Relaxed surfaces of KBiO3 (P-31c)

Miller indices refer to the conventional cell with roughly a = 5.7 Å, c = 12.2 Å. A slab's termination, or an adsorbate's site, needn't be the most stable one. Unless it was free, the lattice is the bulk crystal's, which may come from another functional.

A (0001) slab (4 Bi, 4 K and 12 O atoms), relaxed in r2SCAN:
20
Lattice="5.6898 0 0 -2.8449 4.9275 0 0 0 26.8033" pbc="T T F"
K 2.845 1.642 7.976
O 0.574 1.624 9.131
O -1.725 3.618 9.131
O 1.151 4.612 9.131
Bi 0 3.285 10.298
Bi 0 0 10.384
O -0.589 1.668 11.556
O 1.695 3.583 11.556
O -1.106 4.604 11.556
K 2.845 1.642 12.921
K 0 3.285 13.883
O 3.951 0.323 15.247
O 1.149 1.344 15.247
O 3.434 3.26 15.247
Bi 0 0 16.419
Bi 2.845 1.642 16.505
O 1.694 0.315 17.672
O 4.57 1.309 17.672
O 2.271 3.303 17.672
K 0 3.285 18.827
